Relaxed structures: I4/mcm Pt3Ge(112) on P-3m1 MgO2H2(0001)

2 cells of Pt3Ge(112) on 10 of MgO2H2(0001), with [11-1] along [1-100]; the film is strained by −0.1% and −3.2% in the plane and +3.3% along its normal. The learned potential PET-MAD placed the film on the substrate, for up to three pairs of terminations. DFT then relaxed up to 6 Å on each side of the interface, with the rest of the substrate held and the rest of the film rigid, and the same atoms of each slab alone.

The interface (20 Ge, 80 H, 40 Mg, 80 O and 60 Pt atoms), relaxed in r2SCAN+rVV10:
280
Lattice="0 5.4035 0 -15.5987 0 0 0 0 48" pbc="T T F"
H -14.028 0.891 7.455
H -10.908 0.891 7.455
H -7.788 0.891 7.455
H -4.668 0.891 7.455
H -1.549 0.891 7.455
H -15.588 3.593 7.455
H -12.468 3.593 7.455
H -9.348 3.593 7.455
H -6.228 3.593 7.455
H -3.109 3.593 7.455
O -14.034 0.896 8.409
O -10.914 0.896 8.409
O -7.794 0.896 8.409
O -4.675 0.896 8.409
O -1.555 0.896 8.409
O -15.594 3.598 8.409
O -12.474 3.598 8.409
O -9.354 3.598 8.409
O -6.235 3.598 8.409
O -3.115 3.598 8.409
Mg -14.034 2.698 9.433
Mg -10.915 2.698 9.433
Mg -7.795 2.698 9.433
Mg -4.675 2.698 9.433
Mg -1.555 2.698 9.433
Mg -15.594 5.399 9.433
Mg -12.474 5.399 9.433
Mg -9.355 5.399 9.433
Mg -6.235 5.399 9.433
Mg -3.115 5.399 9.433
O -15.592 1.796 10.479
O -12.472 1.796 10.479
O -9.353 1.796 10.479
O -6.233 1.796 10.479
O -3.113 1.796 10.479
O -14.032 4.498 10.479
O -10.912 4.498 10.479
O -7.793 4.498 10.479
O -4.673 4.498 10.479
O -1.553 4.498 10.479
H -15.597 1.798 11.438
H -12.477 1.798 11.438
H -9.357 1.798 11.438
H -6.237 1.798 11.438
H -3.118 1.798 11.438
H -14.037 4.5 11.438
H -10.917 4.5 11.438
H -7.797 4.5 11.438
H -4.678 4.5 11.438
H -1.558 4.5 11.438
H -14.039 0.901 12.059
H -10.919 0.901 12.059
H -7.799 0.901 12.059
H -4.68 0.901 12.059
H -1.56 0.901 12.059
H -12.479 3.602 12.059
H -9.359 3.602 12.059
H -6.24 3.602 12.059
H -3.12 3.602 12.059
H 0 3.602 12.059
O -14.039 0.901 13.024
O -10.919 0.901 13.024
O -7.799 0.901 13.024
O -4.68 0.901 13.024
O -1.56 0.901 13.024
O -12.479 3.602 13.024
O -9.359 3.602 13.024
O -6.24 3.602 13.024
O -3.12 3.602 13.024
O 0 3.602 13.024
Mg -12.479 0 14.062
Mg -9.359 0 14.062
Mg -6.24 0 14.062
Mg -3.12 0 14.062
Mg 0 0 14.062
Mg -14.039 2.702 14.062
Mg -10.919 2.702 14.062
Mg -7.799 2.702 14.062
Mg -4.68 2.702 14.062
Mg -1.56 2.702 14.062
O -12.479 1.801 15.1
O -9.359 1.801 15.1
O -6.24 1.801 15.1
O -3.12 1.801 15.1
O 0 1.801 15.1
O -14.039 4.503 15.1
O -10.919 4.503 15.1
O -7.799 4.503 15.1
O -4.68 4.503 15.1
O -1.56 4.503 15.1
H -12.479 1.801 16.064
H -9.359 1.801 16.064
H -6.24 1.801 16.064
H -3.12 1.801 16.064
H 0 1.801 16.064
H -14.039 4.503 16.064
H -10.919 4.503 16.064
H -7.799 4.503 16.064
H -4.68 4.503 16.064
H -1.56 4.503 16.064
H -14.039 0.901 16.633
H -10.919 0.901 16.633
H -7.799 0.901 16.633
H -4.68 0.901 16.633
H -1.56 0.901 16.633
H -12.479 3.602 16.633
H -9.359 3.602 16.633
H -6.24 3.602 16.633
H -3.12 3.602 16.633
H 0 3.602 16.633
O -14.039 0.901 17.598
O -10.919 0.901 17.598
O -7.799 0.901 17.598
O -4.68 0.901 17.598
O -1.56 0.901 17.598
O -12.479 3.602 17.598
O -9.359 3.602 17.598
O -6.24 3.602 17.598
O -3.12 3.602 17.598
O 0 3.602 17.598
Mg -12.479 0 18.636
Mg -9.359 0 18.636
Mg -6.24 0 18.636
Mg -3.12 0 18.636
Mg 0 0 18.636
Mg -14.039 2.702 18.636
Mg -10.919 2.702 18.636
Mg -7.799 2.702 18.636
Mg -4.68 2.702 18.636
Mg -1.56 2.702 18.636
O -12.479 1.801 19.673
O -9.359 1.801 19.673
O -6.24 1.801 19.673
O -3.12 1.801 19.673
O 0 1.801 19.673
O -14.039 4.503 19.673
O -10.919 4.503 19.673
O -7.799 4.503 19.673
O -4.68 4.503 19.673
O -1.56 4.503 19.673
H -12.308 1.731 20.618
H -6.391 1.723 20.621
H -3.095 1.83 20.633
H -0.014 1.781 20.634
H -9.363 1.948 20.625
H -11.041 4.433 20.625
H -7.684 4.439 20.627
H -1.554 4.391 20.627
H -13.999 4.611 20.628
H -4.728 4.609 20.628
H -10.747 0.791 21.237
H -7.975 0.808 21.232
H -13.958 1.063 21.246
H -12.636 3.488 21.247
H -6.097 3.499 21.234
H -9.363 3.798 21.234
H -1.584 0.716 21.311
H -4.707 1.076 21.257
H -15.546 3.649 21.33
H -3.166 3.698 21.355
O -14.025 0.943 22.197
O -10.905 0.896 22.179
O -7.82 0.907 22.175
O -4.68 0.972 22.212
O -12.519 3.6 22.195
O -9.363 3.644 22.182
O -6.204 3.625 22.181
O -1.555 0.831 22.267
O -3.081 3.648 22.312
O -0.021 3.628 22.289
Mg -15.499 0.04 23.235
Mg -12.464 0.004 23.228
Mg -6.26 0.034 23.214
Mg -1.523 2.622 23.203
Mg -10.912 2.705 23.205
Mg -7.812 2.716 23.198
Mg -9.363 0.011 23.326
Mg -3.202 0.098 23.279
Mg -14.005 2.711 23.369
Mg -4.724 2.755 23.355
O -9.358 1.841 24.248
O -12.435 1.784 24.274
O -6.282 1.812 24.265
O -0.025 1.781 24.281
O -3.092 1.913 24.314
O -14.05 4.535 24.302
O -10.956 4.482 24.256
O -7.758 4.493 24.251
O -4.695 4.579 24.311
O -1.789 4.503 24.681
H -2.488 3.828 24.848
H -12.185 1.654 25.201
H -6.518 1.708 25.198
H -15.583 1.817 25.25
H -9.366 1.981 25.2
H -11.199 4.328 25.177
H -7.479 4.318 25.157
H -3.129 1.782 25.278
H -14.016 4.599 25.264
H -4.785 4.652 25.268
Ge -1.494 4.963 26.522
Ge -9.294 5.048 26.714
Pt -13.224 2.446 27.2
Pt -5.359 2.443 27.206
Pt -2.962 1.197 27.675
Pt -0.028 1.202 27.663
Pt -7.74 1.25 27.768
Pt -10.843 1.253 27.77
Pt -15.303 3.91 27.772
Pt -11.17 3.946 27.828
Pt -7.415 3.943 27.823
Pt -3.279 3.9 27.788
Pt -13.247 0.148 28.669
Pt -5.336 0.141 28.664
Ge -9.289 2.63 29.131
Ge -1.486 2.597 29.135
Ge -13.187 2.443 29.57
Ge -5.389 2.436 29.578
Pt -9.291 5.063 29.558
Pt -1.494 5.055 29.573
Pt -15.259 1.437 30.605
Pt -3.319 1.443 30.615
Pt -11.119 1.459 30.633
Pt -7.463 1.457 30.634
Pt -14.674 4.143 30.61
Pt -3.911 4.149 30.624
Pt -11.722 4.175 30.612
Pt -6.86 4.171 30.608
Pt -9.293 3.204 31.825
Pt -1.49 3.18 31.824
Ge -9.287 0.182 32.041
Ge -1.486 0.168 32.034
Ge -13.202 5.316 32.211
Ge -5.384 5.318 32.213
Pt -13.19 2.333 32.303
Pt -5.391 2.333 32.303
Pt -10.776 1.452 33.515
Pt -7.809 1.465 33.517
Pt -2.976 1.452 33.515
Pt -0.009 1.465 33.517
Pt -15.042 4.164 33.515
Pt -11.341 4.158 33.52
Pt -7.242 4.164 33.515
Pt -3.542 4.158 33.52
Pt -13.198 0.587 34.731
Pt -5.399 0.587 34.731
Ge -13.188 3.004 34.812
Ge -5.388 3.004 34.812
Ge -9.292 2.678 35.104
Ge -1.493 2.678 35.104
Pt -9.293 5.075 35.212
Pt -1.494 5.075 35.212
Pt -15.272 1.427 36.422
Pt -11.115 1.428 36.417
Pt -7.473 1.427 36.422
Pt -3.316 1.428 36.417
Pt -14.641 4.12 36.457
Pt -11.742 4.122 36.46
Pt -6.842 4.12 36.457
Pt -3.942 4.122 36.46
Ge -13.192 0.504 37.478
Ge -5.393 0.504 37.478
Pt -9.293 3.238 37.506
Pt -1.494 3.238 37.506
Ge -9.291 0.29 37.921
Ge -1.492 0.29 37.921
Pt -13.191 2.789 38.44
Pt -5.392 2.789 38.44
Pt -15.576 1.685 39.318
Pt -10.805 1.682 39.316
Pt -7.777 1.685 39.318
Pt -3.006 1.682 39.316
Pt -15.313 4.387 39.271
Pt -11.069 4.387 39.274
Pt -7.513 4.387 39.271
Pt -3.269 4.387 39.274
Pt -13.192 0.402 39.83
Pt -5.392 0.402 39.83
Ge -9.291 3.242 40.523
Ge -1.491 3.242 40.523

The strained slab of I4/mcm Pt3Ge(112) alone (20 Ge and 60 Pt atoms), relaxed in r2SCAN+rVV10:
80
Lattice="0 5.4035 0 -15.5987 0 0 0 0 28" pbc="T T F"
Ge -9.288 5.08 7.069
Ge -1.488 5.08 7.069
Pt -13.187 2.491 7.713
Pt -5.388 2.491 7.714
Pt -15.571 1.272 8.232
Pt -10.803 1.271 8.231
Pt -7.772 1.272 8.232
Pt -3.005 1.271 8.232
Pt -15.259 3.966 8.287
Pt -11.114 3.966 8.287
Pt -7.461 3.966 8.287
Pt -3.315 3.966 8.287
Pt -13.187 0.171 9.14
Pt -5.388 0.17 9.138
Ge -9.289 2.661 9.617
Ge -1.489 2.661 9.616
Pt -9.288 5.094 10.044
Pt -1.489 5.094 10.043
Ge -13.188 2.453 10.074
Ge -5.388 2.452 10.075
Pt -15.265 1.476 11.107
Pt -11.113 1.473 11.106
Pt -7.465 1.476 11.107
Pt -3.312 1.474 11.107
Pt -14.665 4.189 11.086
Pt -11.71 4.187 11.086
Pt -6.865 4.189 11.085
Pt -3.911 4.187 11.085
Pt -9.291 3.22 12.302
Pt -1.492 3.22 12.303
Ge -9.283 0.198 12.523
Ge -1.484 0.198 12.523
Ge -13.185 5.341 12.688
Ge -5.386 5.34 12.688
Pt -13.187 2.36 12.78
Pt -5.388 2.36 12.78
Pt -10.773 1.479 13.992
Pt -7.806 1.492 13.994
Pt -2.974 1.479 13.992
Pt -0.006 1.492 13.994
Pt -15.039 4.19 13.992
Pt -11.338 4.184 13.996
Pt -7.239 4.19 13.992
Pt -3.539 4.184 13.996
Pt -13.195 0.614 15.208
Pt -5.396 0.614 15.208
Ge -13.185 3.031 15.289
Ge -5.385 3.031 15.289
Ge -9.289 2.704 15.581
Ge -1.49 2.704 15.581
Pt -9.29 5.101 15.689
Pt -1.491 5.101 15.689
Pt -15.269 1.453 16.899
Pt -11.112 1.455 16.894
Pt -7.47 1.453 16.899
Pt -3.313 1.455 16.894
Pt -14.638 4.146 16.934
Pt -11.739 4.149 16.937
Pt -6.839 4.146 16.934
Pt -3.939 4.149 16.937
Ge -13.189 0.531 17.955
Ge -5.39 0.531 17.955
Pt -9.29 3.265 17.983
Pt -1.491 3.265 17.983
Ge -9.288 0.316 18.398
Ge -1.489 0.316 18.398
Pt -13.188 2.815 18.917
Pt -5.389 2.815 18.917
Pt -15.31 4.413 19.748
Pt -7.511 4.413 19.748
Pt -15.573 1.711 19.795
Pt -10.802 1.708 19.793
Pt -7.774 1.711 19.795
Pt -3.003 1.708 19.793
Pt -11.066 4.413 19.751
Pt -3.267 4.413 19.751
Pt -13.189 0.428 20.307
Pt -5.39 0.428 20.307
Ge -9.288 3.269 21
Ge -1.488 3.269 21

The interface (20 Ge, 80 H, 40 Mg, 80 O and 60 Pt atoms), relaxed in r2SCAN+rVV10:
280
Lattice="0 5.4035 0 -15.5987 0 0 0 0 48" pbc="T T F"
H -14.028 0.891 7.349
H -10.908 0.891 7.349
H -7.788 0.891 7.349
H -4.668 0.891 7.349
H -1.549 0.891 7.349
H -15.588 3.593 7.349
H -12.468 3.593 7.349
H -9.348 3.593 7.349
H -6.228 3.593 7.349
H -3.109 3.593 7.349
O -14.034 0.896 8.304
O -10.914 0.896 8.304
O -7.794 0.896 8.304
O -4.675 0.896 8.304
O -1.555 0.896 8.304
O -15.594 3.598 8.304
O -12.474 3.598 8.304
O -9.354 3.598 8.304
O -6.235 3.598 8.304
O -3.115 3.598 8.304
Mg -14.034 2.698 9.328
Mg -10.915 2.698 9.328
Mg -7.795 2.698 9.328
Mg -4.675 2.698 9.328
Mg -1.555 2.698 9.328
Mg -15.594 5.399 9.328
Mg -12.474 5.399 9.328
Mg -9.355 5.399 9.328
Mg -6.235 5.399 9.328
Mg -3.115 5.399 9.328
O -15.592 1.796 10.374
O -12.472 1.796 10.374
O -9.353 1.796 10.374
O -6.233 1.796 10.374
O -3.113 1.796 10.374
O -14.032 4.498 10.374
O -10.912 4.498 10.374
O -7.793 4.498 10.374
O -4.673 4.498 10.374
O -1.553 4.498 10.374
H -15.597 1.798 11.333
H -12.477 1.798 11.333
H -9.357 1.798 11.333
H -6.237 1.798 11.333
H -3.118 1.798 11.333
H -14.037 4.5 11.333
H -10.917 4.5 11.333
H -7.797 4.5 11.333
H -4.678 4.5 11.333
H -1.558 4.5 11.333
H -14.039 0.901 11.954
H -10.919 0.901 11.954
H -7.799 0.901 11.954
H -4.68 0.901 11.954
H -1.56 0.901 11.954
H -12.479 3.602 11.954
H -9.359 3.602 11.954
H -6.24 3.602 11.954
H -3.12 3.602 11.954
H 0 3.602 11.954
O -14.039 0.901 12.919
O -10.919 0.901 12.919
O -7.799 0.901 12.919
O -4.68 0.901 12.919
O -1.56 0.901 12.919
O -12.479 3.602 12.919
O -9.359 3.602 12.919
O -6.24 3.602 12.919
O -3.12 3.602 12.919
O 0 3.602 12.919
Mg -12.479 0 13.956
Mg -9.359 0 13.956
Mg -6.24 0 13.956
Mg -3.12 0 13.956
Mg 0 0 13.956
Mg -14.039 2.702 13.956
Mg -10.919 2.702 13.956
Mg -7.799 2.702 13.956
Mg -4.68 2.702 13.956
Mg -1.56 2.702 13.956
O -12.479 1.801 14.994
O -9.359 1.801 14.994
O -6.24 1.801 14.994
O -3.12 1.801 14.994
O 0 1.801 14.994
O -14.039 4.503 14.994
O -10.919 4.503 14.994
O -7.799 4.503 14.994
O -4.68 4.503 14.994
O -1.56 4.503 14.994
H -12.479 1.801 15.959
H -9.359 1.801 15.959
H -6.24 1.801 15.959
H -3.12 1.801 15.959
H 0 1.801 15.959
H -14.039 4.503 15.959
H -10.919 4.503 15.959
H -7.799 4.503 15.959
H -4.68 4.503 15.959
H -1.56 4.503 15.959
H -14.039 0.901 16.527
H -10.919 0.901 16.527
H -7.799 0.901 16.527
H -4.68 0.901 16.527
H -1.56 0.901 16.527
H -12.479 3.602 16.527
H -9.359 3.602 16.527
H -6.24 3.602 16.527
H -3.12 3.602 16.527
H 0 3.602 16.527
O -14.039 0.901 17.492
O -10.919 0.901 17.492
O -7.799 0.901 17.492
O -4.68 0.901 17.492
O -1.56 0.901 17.492
O -12.479 3.602 17.492
O -9.359 3.602 17.492
O -6.24 3.602 17.492
O -3.12 3.602 17.492
O 0 3.602 17.492
Mg -12.479 0 18.53
Mg -9.359 0 18.53
Mg -6.24 0 18.53
Mg -3.12 0 18.53
Mg 0 0 18.53
Mg -14.039 2.702 18.53
Mg -10.919 2.702 18.53
Mg -7.799 2.702 18.53
Mg -4.68 2.702 18.53
Mg -1.56 2.702 18.53
O -12.479 1.801 19.568
O -9.359 1.801 19.568
O -6.24 1.801 19.568
O -3.12 1.801 19.568
O 0 1.801 19.568
O -14.039 4.503 19.568
O -10.919 4.503 19.568
O -7.799 4.503 19.568
O -4.68 4.503 19.568
O -1.56 4.503 19.568
H -15.592 1.794 20.529
H -12.443 1.794 20.528
H -9.375 1.822 20.529
H -6.254 1.812 20.529
H -3.154 1.78 20.528
H -14.058 4.525 20.528
H -10.935 4.468 20.528
H -7.793 4.524 20.528
H -4.65 4.472 20.528
H -1.546 4.52 20.529
H -3.074 3.577 21.142
H -14.032 0.925 21.163
H -10.89 0.852 21.154
H -7.826 0.916 21.177
H -4.725 0.853 21.156
H -1.564 0.922 21.152
H -12.532 3.596 21.155
H -9.33 3.629 21.158
H -6.241 3.631 21.175
H -0.005 3.588 21.163
O -14.051 0.9 22.124
O -10.916 0.892 22.114
O -7.804 0.9 22.138
O -4.686 0.88 22.116
O -1.563 0.899 22.113
O -12.493 3.598 22.115
O -9.352 3.606 22.118
O -6.236 3.603 22.136
O -3.115 3.592 22.103
O -0.009 3.599 22.124
Mg -10.915 2.7 23.137
Mg -4.678 2.683 23.136
Mg -3.11 5.4 23.134
Mg -9.359 0.001 23.192
Mg -14.05 2.7 23.178
Mg -7.809 2.707 23.182
Mg -1.565 2.701 23.167
Mg -12.486 5.394 23.154
Mg -6.248 5.391 23.188
Mg -0.01 5.399 23.164
O -12.472 1.8 24.165
O -9.369 1.81 24.208
O -6.234 1.796 24.176
O -3.131 1.792 24.182
O -0.015 1.795 24.194
O -14.05 4.504 24.196
O -10.93 4.498 24.175
O -7.8 4.5 24.214
O -4.654 4.482 24.206
O -1.576 4.499 24.205
H -12.441 1.745 25.129
H -6.271 1.762 25.136
H -3.154 1.819 25.14
H -0.102 1.806 25.148
H -10.891 4.436 25.139
H -4.323 4.421 25.113
H -9.43 1.864 25.163
H -14.13 4.533 25.156
H -7.798 4.504 25.177
H -1.555 4.505 25.166
Pt -5.372 3.052 26.944
Pt -4.896 0.324 27.014
Pt -12.856 3.025 27.047
Pt -12.399 0.276 27.057
Pt -10.346 4.033 27.419
Ge -7.167 1.622 27.724
Ge -14.776 1.67 27.679
Pt -2.965 3.985 27.666
Pt -14.895 4.705 27.734
Pt -7.357 4.67 27.785
Ge -3.132 1.638 27.994
Ge -10.827 1.782 28.079
Pt -0.87 2.877 29.007
Pt -1.44 0.227 29.151
Pt -8.708 2.787 29.243
Pt -9.359 0.139 29.375
Pt -5.314 0.031 29.634
Pt -13.093 0.13 29.62
Pt -5.797 2.753 29.57
Pt -13.624 2.855 29.621
Ge -3.27 4.295 30.28
Pt -3.399 1.882 30.512
Ge -11.191 4.338 30.53
Pt -11.236 1.931 30.568
Ge -15.31 4.015 30.972
Ge -7.341 4.021 30.99
Pt -15.208 1.036 31.059
Pt -7.398 1.04 31.108
Pt -2.014 0.043 32.158
Pt -9.783 0.107 32.242
Pt -9.198 2.828 32.236
Pt -1.435 2.768 32.246
Pt -4.918 0.046 32.313
Pt -12.736 0.052 32.317
Pt -13.288 2.761 32.337
Pt -5.45 2.756 32.303
Ge -15.133 1.617 33.546
Ge -7.333 1.617 33.546
Pt -15.143 4.603 33.464
Pt -7.344 4.603 33.464
Ge -11.237 1.29 33.837
Ge -3.438 1.29 33.837
Pt -11.236 3.708 33.918
Pt -3.436 3.708 33.918
Pt -13.087 0.134 35.13
Pt -9.387 0.128 35.135
Pt -5.288 0.134 35.13
Pt -1.587 0.128 35.135
Pt -13.653 2.84 35.132
Pt -8.821 2.826 35.13
Pt -5.854 2.84 35.132
Pt -1.022 2.826 35.13
Pt -11.215 1.937 36.335
Pt -3.415 1.937 36.335
Ge -11.161 4.369 36.425
Ge -3.362 4.369 36.425
Ge -15.242 3.988 36.801
Ge -7.443 3.988 36.801
Pt -15.155 0.996 36.861
Pt -7.355 0.996 36.861
Pt -13.303 2.886 37.821
Pt -5.504 2.886 37.821
Pt -12.691 0.173 37.896
Pt -4.892 0.173 37.896
Pt -9.268 2.751 38.077
Pt -1.469 2.751 38.077
Pt -9.815 0.088 38.285
Pt -2.015 0.088 38.285
Pt -15.304 4.405 39.312
Pt -7.505 4.405 39.312
Ge -15.484 1.401 39.4
Ge -7.684 1.401 39.4
Pt -11.298 3.609 39.601
Pt -3.499 3.609 39.601
Ge -11.362 1.253 39.828
Ge -3.562 1.253 39.828
Pt -13.676 2.547 40.446
Pt -5.876 2.547 40.446
Pt -13.169 5.283 40.589
Pt -5.37 5.283 40.589

The strained slab of I4/mcm Pt3Ge(112) alone (20 Ge and 60 Pt atoms), relaxed in r2SCAN+rVV10:
80
Lattice="0 5.4035 0 -15.5987 0 0 0 0 26.88" pbc="T T F"
Pt -5.302 3.033 6.707
Pt -12.398 0.246 6.79
Pt -4.867 0.296 6.782
Pt -12.835 2.991 6.785
Pt -10.363 4.009 7.15
Ge -14.762 1.642 7.38
Ge -7.121 1.585 7.392
Pt -2.935 3.976 7.435
Pt -7.319 4.632 7.493
Pt -14.868 4.678 7.478
Ge -3.09 1.617 7.729
Ge -10.802 1.742 7.788
Pt -0.836 2.838 8.732
Pt -1.41 0.191 8.919
Pt -8.669 2.743 8.916
Pt -9.324 0.096 9.084
Pt -5.795 2.644 9.321
Pt -13.071 0.069 9.364
Pt -13.614 2.788 9.366
Pt -5.314 5.331 9.402
Ge -3.244 4.229 10.023
Ge -11.15 4.284 10.237
Pt -3.389 1.814 10.252
Pt -11.207 1.878 10.284
Ge -15.277 3.964 10.711
Ge -7.325 3.961 10.71
Pt -15.174 0.985 10.809
Pt -7.395 0.983 10.846
Pt -1.988 5.391 11.895
Pt -9.764 0.052 11.968
Pt -5.429 2.689 12.049
Pt -1.41 2.713 11.974
Pt -9.177 2.777 11.963
Pt -13.249 2.694 12.079
Pt -12.703 5.388 12.055
Pt -4.895 5.384 12.064
Pt -15.114 4.539 13.201
Pt -7.314 4.539 13.201
Ge -15.103 1.552 13.283
Ge -7.304 1.552 13.283
Ge -11.208 1.226 13.575
Ge -3.408 1.226 13.575
Pt -11.206 3.643 13.655
Pt -3.407 3.643 13.655
Pt -13.057 0.07 14.867
Pt -9.357 0.064 14.872
Pt -5.258 0.07 14.867
Pt -1.558 0.064 14.872
Pt -13.624 2.775 14.869
Pt -8.792 2.762 14.867
Pt -5.824 2.775 14.869
Pt -0.992 2.762 14.867
Pt -11.185 1.872 16.073
Pt -3.386 1.872 16.073
Ge -11.131 4.304 16.162
Ge -3.332 4.304 16.162
Ge -15.213 3.924 16.538
Ge -7.413 3.924 16.538
Pt -15.125 0.932 16.598
Pt -7.326 0.932 16.598
Pt -12.662 0.108 17.633
Pt -4.862 0.108 17.633
Pt -13.274 2.821 17.558
Pt -5.475 2.821 17.558
Pt -9.238 2.687 17.814
Pt -1.439 2.687 17.814
Pt -9.785 0.023 18.022
Pt -1.986 0.023 18.022
Pt -15.275 4.341 19.049
Pt -7.475 4.341 19.049
Ge -15.454 1.337 19.137
Ge -7.655 1.337 19.137
Pt -11.268 3.545 19.338
Pt -3.469 3.545 19.338
Ge -11.332 1.188 19.565
Ge -3.533 1.188 19.565
Pt -13.646 2.483 20.183
Pt -5.846 2.483 20.183
Pt -13.139 5.219 20.326
Pt -5.34 5.219 20.326
